Relaxed crystal structures

V5Se8 (C2/m), relaxed in r2SCAN+rVV10:
{"group": "C2/m", "cell": {"a": 11.724, "b": 7.251, "c": 8.352, "beta": 133.25}, "sites": [["V", "2a", 0, 0, 0], ["V", "4h", 0, 0.2845, 0.5], ["V", "4i", 0.2843, 0, 0.0447], ["Se", "4i", 0.012, 0, 0.318], ["Se", "4i", 0.4337, 0, 0.6546], ["Se", "8j", 0.2089, 0.2482, 0.1681]]}

V6AlGe (Pm-3), relaxed in r2SCAN+rVV10:
{"group": "Pm-3", "cell": {"a": 4.748}, "sites": [["V", "6f", 0.2498, 0, 0.5], ["Al", "1a", 0, 0, 0], ["Ge", "1b", 0.5, 0.5, 0.5]]}

V6Cr5Co (Immm), relaxed in r2SCAN+rVV10:
{"group": "Immm", "cell": {"a": 4.12, "b": 5.829, "c": 12.306}, "sites": [["V", "4g", 0, 0.2476, 0], ["V", "8l", 0, 0.2511, 0.3329], ["Cr", "2b", 0, 0.5, 0.5], ["Cr", "4i", 0, 0, 0.1666], ["Cr", "4j", 0.5, 0, 0.3354], ["Co", "2c", 0.5, 0.5, 0]]}

V3Mo3Ge2 (R32), relaxed in r2SCAN+rVV10:
{"group": "R32", "cell": {"a": 6.817, "c": 8.334}, "sites": [["V", "9d", 0.2528, 0, 0], ["Mo", "9e", 0.7518, 0, 0.5], ["Ge", "6c", 0, 0, 0.2417]]}
